Relaxed structures from a DFT study of a vacancy of C in SiC (F-43m)

They can include metastable forms and reference structures, such as a clean host or a free molecule. Learned potentials proposed many of the starting structures, and made any amorphous part.

A periodic cell (C127Si128, charge +2), relaxed in HSE06:
255
Lattice="-8.6976 8.6976 8.6976 8.6976 -8.6976 8.6976 8.6976 8.6976 -8.6976" pbc="T T T"
Si 8.686 6.535 -6.512
C 5.436 7.611 -5.436
Si 8.698 4.35 -4.345
Si 4.349 4.351 -4.35
Si 6.522 6.525 -4.348
Si 4.348 8.694 -4.349
C 3.261 3.262 -3.262
C 7.61 3.262 -3.262
C 11.959 3.262 -3.261
C 5.437 5.436 -3.263
C 9.784 5.436 -3.261
C 3.261 7.61 -3.262
C 7.61 7.611 -3.262
C 5.435 9.787 -3.261
C 3.273 11.968 -3.253
Si 4.349 2.183 -2.176
Si 8.698 2.176 -2.176
Si 13.046 2.174 -2.173
Si 10.871 4.349 -2.173
Si 2.174 4.351 -2.175
Si 6.524 4.351 -2.175
Si 4.349 6.522 -2.175
Si 8.697 6.524 -2.173
Si 6.523 8.694 -2.174
Si 4.348 10.854 -2.174
C 3.261 1.089 -1.087
C 7.607 1.085 -1.085
C 11.959 1.087 -1.087
C 1.086 3.262 -1.087
C 5.436 3.262 -1.087
C 9.783 3.261 -1.087
C 3.261 5.436 -1.087
C 7.61 5.436 -1.087
C 1.086 7.61 -1.087
C 5.436 7.61 -1.087
C 3.261 9.783 -1.087
C 1.095 11.968 -1.076
Si -0.012 0.012 0.011
Si 4.348 0.018 0
Si 8.701 0 -0.001
Si 13.044 0.001 0
Si 2.173 2.183 0.001
Si 6.522 2.178 0
Si 10.872 2.174 -0.002
Si 8.697 4.349 -0.002
Si -0.001 4.351 0
Si 4.349 4.351 0
Si 2.174 6.522 0
Si 6.524 6.522 0
Si 0 8.694 -0.001
Si 4.35 8.689 0.001
Si 2.174 10.854 0
C 7.608 -1.088 1.087
C 11.959 -1.086 1.088
C 1.088 1.087 1.086
C 5.435 1.086 1.087
C 9.784 1.087 1.087
C 14.134 1.088 1.088
C -1.088 3.262 1.088
C 3.261 3.262 1.087
C 7.61 3.261 1.087
C 11.959 3.261 1.087
C 1.086 5.436 1.088
C 5.437 5.437 1.088
C 9.784 5.436 1.087
C -1.088 7.611 1.087
C 3.261 7.61 1.088
C 7.61 7.611 1.087
C 1.088 9.787 1.086
C 5.435 9.786 1.086
C -1.086 11.96 1.086
C 3.25 11.968 1.079
C 1.095 14.122 1.079
C -1.087 16.307 1.086
Si 4.348 -2.174 2.192
Si 8.701 -2.175 2.174
Si 13.044 -2.174 2.175
Si 2.163 0.011 2.186
Si 6.523 0.001 2.175
Si 10.87 -0.001 2.173
Si 15.216 0.003 2.177
Si -0.003 2.179 2.177
Si 4.348 2.178 2.174
Si 8.694 2.172 2.17
Si 13.046 2.175 2.171
Si 6.522 4.348 2.173
Si 10.871 4.348 2.166
Si 2.174 4.351 2.175
Si 0.001 6.525 2.173
Si 4.349 6.522 2.175
Si 8.698 6.523 2.171
Si 2.174 8.694 2.174
Si 6.526 8.694 2.177
Si -0.001 10.872 2.175
Si 4.36 10.861 2.186
Si 2.174 13.047 2.192
C 3.261 -3.261 3.263
C 7.607 -3.259 3.259
C 11.959 -3.261 3.262
C 1.088 -1.088 3.261
C 5.435 -1.088 3.26
C 9.784 -1.087 3.261
C -1.088 1.088 3.262
C 3.263 1.085 3.259
C 7.61 1.087 3.261
C 11.961 1.09 3.264
C -3.263 3.263 3.263
C 1.086 3.262 3.262
C 5.436 3.261 3.261
C 9.786 3.263 3.262
C -1.091 5.434 3.264
C 3.261 5.436 3.262
C 7.613 5.438 3.264
C -3.263 7.61 3.262
C 1.086 7.611 3.261
C 5.436 7.611 3.262
C -1.087 9.786 3.261
C 3.259 9.788 3.259
C -3.262 11.959 3.261
C 1.088 11.96 3.26
C -1.085 14.132 3.259
Si 10.872 -2.176 4.348
Si 8.694 -0.004 4.346
Si -2.174 2.174 4.348
Si 2.172 2.176 4.35
Si 6.519 2.172 4.346
Si 10.86 2.163 4.337
Si 0.003 4.35 4.349
Si 4.347 4.349 4.348
Si 8.686 4.338 4.337
Si -2.164 6.535 4.338
Si 2.176 6.524 4.348
Si 6.519 6.523 4.349
Si -4.338 8.709 4.338
Si 0.004 8.701 4.346
Si 4.35 8.697 4.35
Si -2.172 10.877 4.346
Si 8.698 -4.35 4.35
Si 4.349 -4.35 4.357
Si 2.173 -2.173 4.357
Si 6.522 -2.175 4.352
Si -0.003 0.003 4.353
Si 4.348 0 4.352
Si 2.174 10.873 4.352
C 7.61 -5.436 5.436
C 5.436 -3.261 5.436
C 9.783 -3.261 5.435
C 3.261 -1.087 5.436
C 7.61 -1.087 5.436
C 1.086 1.088 5.436
C 5.436 1.087 5.436
C 9.786 1.088 5.437
C -1.089 3.263 5.437
C 3.262 3.261 5.435
C 7.611 3.263 5.437
C -3.271 5.425 5.445
C 1.087 5.436 5.436
C 5.435 5.436 5.436
C 9.793 5.448 5.444
C -1.088 7.61 5.437
C 3.261 7.612 5.435
C 7.612 7.61 5.437
C -3.263 9.784 5.437
C 1.086 9.785 5.436
C 5.436 9.785 5.436
Si 10.798 4.276 6.449
Si -4.276 6.597 6.45
Si 8.698 -6.519 6.524
Si 6.524 -4.349 6.525
Si 4.349 -2.174 6.525
Si 8.696 -2.176 6.523
Si 2.174 0.001 6.525
Si 6.522 -0.001 6.522
Si 10.871 -0.008 6.522
Si 0.003 2.175 6.524
Si 4.347 2.174 6.523
Si 8.686 2.163 6.512
Si -2.157 4.349 6.523
Si 2.176 4.349 6.523
Si 6.514 4.348 6.522
Si 0.008 6.525 6.522
Si 4.347 6.524 6.523
Si 8.679 6.523 6.523
Si -6.523 8.716 6.523
Si -2.164 8.709 6.512
Si 2.176 8.699 6.523
Si 6.519 8.698 6.524
C 5.437 -5.437 7.61
C 3.261 -3.261 7.61
C 7.61 -3.261 7.61
C 1.086 -1.086 7.61
C 5.437 -1.086 7.611
C -1.09 1.09 7.608
C 3.261 1.087 7.61
C 7.613 1.09 7.612
C -3.271 3.27 7.599
C 1.087 3.262 7.61
C 5.435 3.261 7.61
C -1.086 5.436 7.61
C 3.261 5.436 7.61
C 7.608 5.436 7.61
C -3.271 7.602 7.622
C 1.087 7.611 7.61
C 5.435 7.611 7.61
Si 6.522 -6.522 8.699
Si 4.349 -4.349 8.696
Si 2.174 -2.174 8.696
Si 6.524 -2.174 8.696
Si 0.001 -0.001 8.699
Si 4.349 0.001 8.696
Si -2.163 2.163 8.709
Si 2.176 2.174 8.698
Si 6.519 2.175 8.697
Si 0.008 4.348 8.699
Si 4.347 4.349 8.698
Si 8.679 4.349 8.697
Si -2.157 6.523 8.697
Si 2.176 6.524 8.698
Si 6.514 6.525 8.699
Si -4.274 4.274 8.772
Si -6.597 6.597 8.771
C 5.436 -3.261 9.784
C 3.261 -1.087 9.784
C 1.086 1.087 9.785
C 5.436 1.088 9.785
C -1.088 3.263 9.784
C 3.261 3.261 9.786
C -3.27 5.448 9.776
C 1.087 5.436 9.785
C 5.435 5.436 9.785
C -5.425 7.602 9.776
Si 6.522 -4.348 10.868
Si 4.35 -2.173 10.864
Si 2.174 0 10.868
Si 6.526 0.003 10.868
Si 0.004 2.172 10.875
Si 4.35 2.176 10.871
Si -2.163 4.338 10.883
Si 2.176 4.349 10.873
Si 6.519 4.35 10.872
C 3.261 -3.261 11.958
C 1.087 -1.088 11.961
C -1.087 1.087 11.96
C 3.259 1.085 11.962
C -3.263 3.263 11.959
C 1.086 3.262 11.959
Si 4.348 -4.348 13.029
Si 2.174 -2.175 13.028
Si -0.001 0.001 13.046
Si 2.174 2.178 13.047
Si -2.172 2.172 13.051
C 3.25 -1.095 14.142
C 1.087 1.086 14.134
C 1.095 -1.095 16.296
C -1.085 1.085 16.306

A periodic cell (C127Si128, charge +1, net moment 1 μB), relaxed in HSE06:
255
Lattice="-8.6976 8.6976 8.6976 8.6976 -8.6976 8.6976 8.6976 8.6976 -8.6976" pbc="T T T"
C 7.61 7.618 -7.61
Si 8.695 6.525 -6.522
Si 6.531 8.703 -6.522
C 7.61 5.439 -5.435
C 11.951 5.441 -5.441
C 5.44 7.621 -5.438
C 7.594 9.78 -5.406
C 5.43 11.943 -5.406
Si 8.697 4.349 -4.348
Si 6.524 6.526 -4.347
Si 4.35 8.699 -4.345
Si 8.701 8.69 -4.328
Si 6.515 10.864 -4.312
Si 4.34 13.051 -4.328
C 7.61 3.262 -3.261
C 5.434 5.438 -3.263
C 9.786 5.437 -3.26
C 3.261 7.61 -3.262
C 7.608 7.608 -3.252
C 3.259 11.958 -3.252
C 5.429 9.779 -3.243
Si 4.346 2.176 -2.176
Si 8.697 2.175 -2.175
Si 6.522 4.349 -2.175
Si 10.874 4.348 -2.176
Si 4.346 6.522 -2.175
Si 8.699 6.519 -2.168
Si 6.52 8.692 -2.161
Si 4.342 10.87 -2.161
Si 2.169 13.049 -2.168
C 3.251 1.092 -1.085
C 7.61 1.091 -1.085
C 11.966 1.095 -1.09
C 5.432 3.262 -1.088
C 9.787 3.262 -1.088
C 3.254 5.429 -1.09
C 7.609 5.433 -1.085
C 5.43 7.603 -1.082
C 3.254 9.78 -1.082
C 7.61 9.781 -1.08
C 5.432 11.959 -1.08
Si 4.342 0.007 0.002
Si 8.698 0.006 0.002
Si 13.066 0.02 -0.011
Si 17.387 0.006 -0.001
Si 2.168 2.182 -0.001
Si 6.522 2.177 0
Si 10.873 2.177 -0.001
Si 4.346 4.347 -0.001
Si 8.698 4.346 0
Si 13.052 4.341 -0.001
Si 2.153 6.503 -0.011
Si 6.521 6.518 0.002
Si 4.337 8.687 0.001
Si 8.7 8.692 0.004
Si 2.168 10.871 0.002
Si 6.519 10.869 0.005
Si 4.343 13.049 0.004
Si 2.167 15.227 0.002
C 3.241 -1.067 1.089
C 7.61 -1.082 1.087
C 11.979 -1.067 1.086
C 1.031 1.142 1.094
C 5.431 1.092 1.087
C 9.788 1.092 1.088
C 14.188 1.143 1.081
C 3.253 3.262 1.087
C 7.61 3.262 1.087
C 11.967 3.262 1.087
C 1.031 5.381 1.081
C 5.431 5.431 1.088
C 9.788 5.431 1.087
C -1.088 7.603 1.087
C 3.24 7.59 1.086
C 7.61 7.605 1.087
C 1.082 9.781 1.088
C 5.427 9.777 1.087
C -1.088 11.959 1.087
C 3.256 11.959 1.087
C 1.082 14.138 1.087
Si 4.338 -2.164 2.173
Si 8.7 -2.169 2.17
Si 13.053 -2.168 2.173
Si 2.154 0.02 2.185
Si 6.521 0.006 2.172
Si 10.877 0.007 2.173
Si 4.346 2.177 2.176
Si 8.698 2.177 2.174
Si 13.052 2.182 2.175
Si 2.168 4.341 2.175
Si 6.522 4.346 2.174
Si 10.873 4.347 2.176
Si -0.009 6.518 2.175
Si 4.342 6.516 2.173
Si 8.698 6.518 2.172
Si -2.173 8.696 2.176
Si 2.166 8.692 2.173
Si 6.52 8.692 2.171
Si -0.003 10.871 2.174
Si 4.343 10.869 2.17
Si -2.173 13.048 2.174
Si 2.168 13.048 2.172
Si -0.018 2.192 2.28
Si -2.158 4.332 2.28
C 11.964 -3.257 3.257
C 1.079 -1.08 3.265
C 5.43 -1.08 3.256
C 9.789 -1.082 3.257
C 3.254 1.095 3.265
C 7.609 1.091 3.26
C 11.969 1.092 3.259
C 1.092 3.278 3.292
C 5.432 3.262 3.263
C 9.787 3.262 3.263
C -1.072 5.442 3.292
C 3.251 5.432 3.259
C 7.61 5.433 3.26
C -3.255 7.603 3.265
C 1.082 7.6 3.259
C 5.431 7.605 3.257
C 9.789 7.603 3.256
C -1.088 9.782 3.263
C 3.256 9.78 3.257
C 7.61 9.781 3.254
C -3.259 11.959 3.26
C 1.083 11.96 3.26
C 5.432 11.959 3.254
Si 2.173 -2.173 4.35
Si 6.52 -2.169 4.336
Si 10.875 -2.17 4.341
Si 4.347 0.001 4.349
Si 8.699 0.004 4.343
Si 6.522 2.175 4.35
Si 8.697 4.349 4.35
Si 6.52 6.519 4.343
Si -4.348 8.696 4.349
Si 4.344 8.694 4.341
Si 8.699 8.692 4.336
Si -2.175 10.872 4.35
Si 2.169 10.87 4.343
Si 6.521 10.87 4.334
Si 4.342 13.049 4.336
Si 2.182 2.17 4.37
Si 10.874 2.176 4.35
Si 4.346 4.348 4.35
Si 0.007 4.357 4.385
Si -2.18 6.531 4.37
Si 2.172 6.522 4.353
Si -0.002 8.695 4.35
C 5.429 -3.256 5.418
C 9.785 -3.261 5.426
C 3.261 -1.087 5.437
C 7.608 -1.085 5.426
C 1.087 1.087 5.447
C 5.434 1.086 5.437
C 9.786 1.086 5.435
C 3.263 3.263 5.446
C 7.61 3.262 5.436
C -3.263 5.437 5.447
C 5.434 5.437 5.435
C 9.785 5.438 5.437
C -5.436 7.61 5.437
C -1.086 7.613 5.446
C 3.261 7.611 5.436
C 7.612 7.608 5.426
C -3.264 9.784 5.437
C 1.087 9.783 5.435
C 5.435 9.784 5.426
C 3.259 11.961 5.426
C -1.088 3.262 5.451
C 1.092 5.442 5.454
Si 6.515 -4.341 6.487
Si 10.879 -4.344 6.503
Si 4.35 -2.176 6.52
Si 8.701 -2.166 6.503
Si 2.178 -0.004 6.531
Si 6.524 -0.002 6.522
Si 10.87 -0.002 6.523
Si 0.001 2.173 6.538
Si 4.352 2.172 6.53
Si 8.697 2.174 6.523
Si 6.523 4.349 6.523
Si -2.177 4.351 6.538
Si 2.179 4.351 6.536
Si -4.353 6.527 6.531
Si 0.002 6.529 6.536
Si 4.349 6.525 6.523
Si 8.696 6.526 6.522
Si -2.177 8.702 6.53
Si 2.175 8.699 6.523
Si 6.518 8.69 6.503
Si 4.34 10.868 6.503
C 9.789 -5.452 7.581
C 5.43 -5.42 7.581
C 3.271 -3.266 7.613
C 7.594 -3.256 7.581
C 1.091 -1.092 7.615
C 5.44 -1.097 7.613
C 9.777 -1.094 7.608
C 3.266 1.083 7.615
C 7.61 1.084 7.609
C 1.09 3.262 7.618
C 5.439 3.262 7.612
C 9.781 3.261 7.612
C -5.442 5.441 7.615
C -1.088 5.44 7.618
C 3.268 5.441 7.616
C 7.61 5.439 7.609
C -3.267 7.616 7.615
C 1.092 7.618 7.616
C 5.443 7.618 7.608
Si 6.541 -6.505 8.593
Si 8.679 -4.367 8.593
Si 2.18 -2.182 8.699
Si 6.531 -2.18 8.697
Si 4.355 -0.006 8.699
Si 8.695 -0.001 8.697
Si 2.179 2.172 8.702
Si 6.525 2.174 8.698
Si 8.695 4.35 8.698
Si 0.003 4.352 8.702
Si 4.354 4.35 8.7
Si -2.178 6.529 8.702
Si 2.184 6.534 8.699
Si 6.525 6.525 8.697
C 5.491 -3.317 9.791
C 3.281 -1.107 9.786
C 1.094 1.079 9.785
C 5.44 1.083 9.785
C -1.088 3.262 9.785
C 3.266 3.262 9.785
C -3.27 5.444 9.785
C 1.094 5.444 9.784
C 5.44 5.44 9.785
Si 4.368 -2.194 10.883
Si 2.184 -0.011 10.871
Si 0.003 2.171 10.868
Si 4.354 2.173 10.87
Si -2.178 4.352 10.868
Si 2.179 4.352 10.868
C 3.268 -3.269 11.962
C 3.268 1.082 11.954
C 1.09 3.262 11.952
C -1.088 5.44 11.952
Si 2.175 -2.175 13.047
Si 2.179 2.172 13.033
Si 0.001 4.351 13.032
Si 4.352 4.351 13.04
C 1.092 1.081 14.115
C -1.088 3.262 14.119
C 3.263 3.26 14.124
Si 2.172 0.002 15.217
Si 0.007 2.167 15.184
C 1.082 -1.077 16.31
C -1.072 1.082 16.278

A periodic cell (C127Si128), relaxed in HSE06:
255
Lattice="-8.6976 8.6976 8.6976 8.6976 -8.6976 8.6976 8.6976 8.6976 -8.6976" pbc="T T T"
C 7.61 7.63 -7.611
Si 8.691 6.536 -6.522
Si 6.541 8.731 -6.52
C 7.61 5.443 -5.434
C 11.944 5.446 -5.448
C 5.444 7.631 -5.439
C 7.59 9.771 -5.368
C 5.421 11.94 -5.368
Si 8.696 4.351 -4.348
Si 6.525 6.532 -4.346
Si 4.352 8.701 -4.342
Si 8.695 8.694 -4.317
Si 6.506 10.855 -4.289
Si 4.344 13.045 -4.317
C 7.61 3.262 -3.262
C 5.434 5.439 -3.264
C 9.787 5.438 -3.26
C 7.608 7.603 -3.239
C 5.422 9.772 -3.222
C 3.253 11.958 -3.239
Si 4.339 2.177 -2.178
Si 8.699 2.175 -2.175
Si 6.52 4.348 -2.175
Si 10.88 4.347 -2.178
Si 4.34 6.518 -2.173
Si 8.7 6.516 -2.163
Si 6.517 8.685 -2.151
Si 4.336 10.867 -2.151
Si 2.166 13.049 -2.163
C 3.241 1.097 -1.084
C 7.61 1.095 -1.082
C 11.973 1.101 -1.094
C 5.428 3.262 -1.09
C 9.791 3.261 -1.09
C 3.246 5.423 -1.094
C 7.609 5.428 -1.082
C 5.425 7.596 -1.076
C 9.794 7.6 -1.077
C 3.246 9.775 -1.076
C 7.61 9.777 -1.072
C 5.427 11.959 -1.072
C 3.25 14.143 -1.077
Si 4.331 0.016 0.003
Si 8.702 0.012 0.005
Si 13.099 0.054 -0.01
Si 2.141 2.193 -0.003
Si 6.518 2.18 0
Si 10.884 2.18 -0.001
Si 4.335 4.343 -0.001
Si 8.701 4.343 0
Si 2.12 6.469 -0.01
Si 6.518 6.511 0.005
Si 4.325 8.674 0.004
Si 8.703 8.687 0.007
Si 2.161 10.867 0.005
Si 6.516 10.866 0.007
Si 4.337 13.052 0.007
C 7.61 -1.076 1.087
C 3.222 -1.048 1.091
C 11.997 -1.048 1.083
C 5.426 1.098 1.086
C 9.793 1.098 1.088
C 0.982 1.192 1.108
C 14.237 1.192 1.066
C 3.242 3.262 1.087
C 7.61 3.262 1.087
C 11.977 3.262 1.087
C 0.982 5.331 1.066
C 5.426 5.426 1.088
C 9.793 5.426 1.086
C -1.088 7.591 1.087
C 3.222 7.572 1.083
C 7.61 7.599 1.087
C 1.076 9.776 1.088
C 5.42 9.77 1.086
C -1.088 11.959 1.087
C 3.249 11.959 1.087
C 1.076 14.143 1.086
Si 4.325 -2.151 2.17
Si 8.703 -2.163 2.168
Si 13.061 -2.157 2.171
Si 6.518 0.012 2.169
Si 10.888 0.016 2.171
Si 2.12 0.054 2.184
Si 4.335 2.18 2.175
Si 8.701 2.18 2.174
Si 13.078 2.193 2.178
Si 2.141 4.33 2.178
Si 6.518 4.343 2.174
Si 10.884 4.343 2.175
Si -0.019 6.49 2.178
Si 4.331 6.508 2.171
Si 8.702 6.511 2.169
Si -2.169 8.685 2.175
Si 2.158 8.681 2.171
Si 6.517 8.687 2.168
Si -0.006 10.868 2.174
Si 4.337 10.866 2.168
Si -2.17 13.051 2.174
Si 2.161 13.051 2.169
Si -0.125 2.298 2.322
Si -2.052 4.225 2.323
C 5.425 -1.072 3.25
C 9.794 7.596 3.25
C 7.61 9.777 3.246
C 5.427 11.959 3.246
C 11.97 -3.252 3.251
C 1.073 -1.072 3.268
C 9.794 -1.076 3.251
C 3.246 1.101 3.268
C 7.609 1.095 3.257
C 11.978 1.097 3.258
C 1.1 3.281 3.33
C 5.428 3.261 3.264
C 9.791 3.262 3.264
C -1.069 5.45 3.33
C 3.241 5.427 3.258
C 7.61 5.428 3.257
C -3.249 7.595 3.268
C 1.077 7.59 3.258
C 5.426 7.6 3.251
C -1.089 9.778 3.264
C 3.25 9.775 3.251
C -3.254 11.959 3.256
C 1.078 11.96 3.256
Si 2.168 -2.166 4.347
Si 6.517 -2.162 4.325
Si 10.877 -2.169 4.336
Si 4.34 0.006 4.347
Si 8.7 0.008 4.337
Si 6.52 2.175 4.349
Si 8.699 4.348 4.349
Si 6.52 6.516 4.337
Si -4.344 8.69 4.347
Si 4.342 8.692 4.336
Si 8.702 8.685 4.325
Si -2.175 10.87 4.349
Si 2.166 10.869 4.337
Si 6.519 10.869 4.326
Si 4.336 13.052 4.325
Si 2.178 2.176 4.38
Si 10.88 2.177 4.352
Si 4.339 4.347 4.352
Si 0.016 4.366 4.408
Si -2.174 6.527 4.38
Si 2.17 6.52 4.356
Si -0.003 8.689 4.352
C 9.787 -3.259 5.412
C 5.422 -3.248 5.396
C 3.26 -1.086 5.437
C 7.608 -1.08 5.413
C 11.957 -1.088 5.435
C 5.434 1.085 5.438
C 9.787 1.086 5.434
C 7.61 3.262 5.436
C 5.433 5.438 5.434
C 9.786 5.439 5.438
C -5.436 7.609 5.437
C 3.262 7.612 5.435
C 7.611 7.603 5.413
C -3.265 9.783 5.438
C 1.088 9.782 5.434
C 5.432 9.782 5.412
C 3.253 11.961 5.413
C 1.089 1.084 5.46
C -1.088 3.262 5.467
C 3.268 3.263 5.459
C -3.265 5.439 5.46
C 1.1 5.449 5.476
C -1.087 7.618 5.459
Si 10.875 -4.35 6.491
Si 6.506 -4.332 6.464
Si 4.352 -2.178 6.516
Si 8.695 -2.17 6.492
Si 2.179 -0.005 6.536
Si 6.525 -0.009 6.52
Si 10.866 -0.008 6.525
Si 0.002 2.172 6.546
Si 4.356 2.172 6.535
Si 8.696 2.172 6.522
Si -2.178 4.352 6.546
Si 2.186 4.354 6.547
Si 6.523 4.351 6.522
Si -4.355 6.529 6.536
Si 0.004 6.536 6.547
Si 4.353 6.531 6.525
Si 8.695 6.532 6.52
Si -2.178 8.705 6.534
Si 2.182 8.703 6.525
Si 6.524 8.694 6.492
Si 4.344 10.874 6.492
C 9.798 -5.455 7.542
C 5.421 -5.417 7.542
C 7.59 -3.248 7.542
C 3.281 -3.271 7.613
C 5.444 -1.107 7.614
C 9.77 -1.102 7.604
C 3.272 1.078 7.621
C 7.61 1.08 7.608
C 1.094 3.262 7.626
C 5.443 3.262 7.615
C 9.776 3.261 7.615
C -1.088 5.444 7.626
C 3.276 5.446 7.622
C 7.609 5.443 7.608
C -3.272 7.621 7.621
C 1.096 7.625 7.622
C 5.449 7.626 7.604
Si 6.646 -6.399 8.549
Si 8.573 -4.473 8.549
Si 8.678 -8.665 8.694
Si 4.381 -4.367 8.694
Si 2.19 -2.19 8.7
Si 6.541 -2.207 8.694
Si 4.363 -0.017 8.7
Si 8.691 -0.013 8.697
Si 2.185 2.169 8.704
Si 6.528 2.17 8.698
Si 0.006 4.355 8.705
Si 4.36 4.354 8.703
Si 8.691 4.353 8.698
Si -6.539 6.54 8.7
Si -2.181 6.535 8.704
Si 2.197 6.547 8.702
Si 6.528 6.536 8.697
C 5.54 -3.366 9.806
C 3.3 -1.126 9.789
C 1.101 1.072 9.786
C 5.446 1.078 9.784
C -1.088 3.262 9.785
C 3.272 3.262 9.785
C 5.446 5.446 9.785
C -3.277 5.451 9.786
C 1.101 5.451 9.783
Si 4.402 -2.228 10.881
Si 2.197 -0.023 10.867
Si 0.006 2.168 10.864
Si 4.36 2.17 10.867
Si -2.182 4.356 10.864
Si 2.185 4.355 10.865
C 3.276 1.077 11.947
C 1.094 3.262 11.944
C -1.088 5.444 11.944
C 3.276 -3.275 11.966
Si 2.182 -2.18 13.044
Si 2.186 2.169 13.023
Si 0.002 4.352 13.023
Si 4.356 4.352 13.035
C 1.1 1.074 14.093
C -1.088 3.262 14.103
C 3.268 3.26 14.111
Si 2.17 0.004 15.213
Si 0.016 2.158 15.161
C -1.069 1.074 16.24
C 1.077 -1.067 16.311
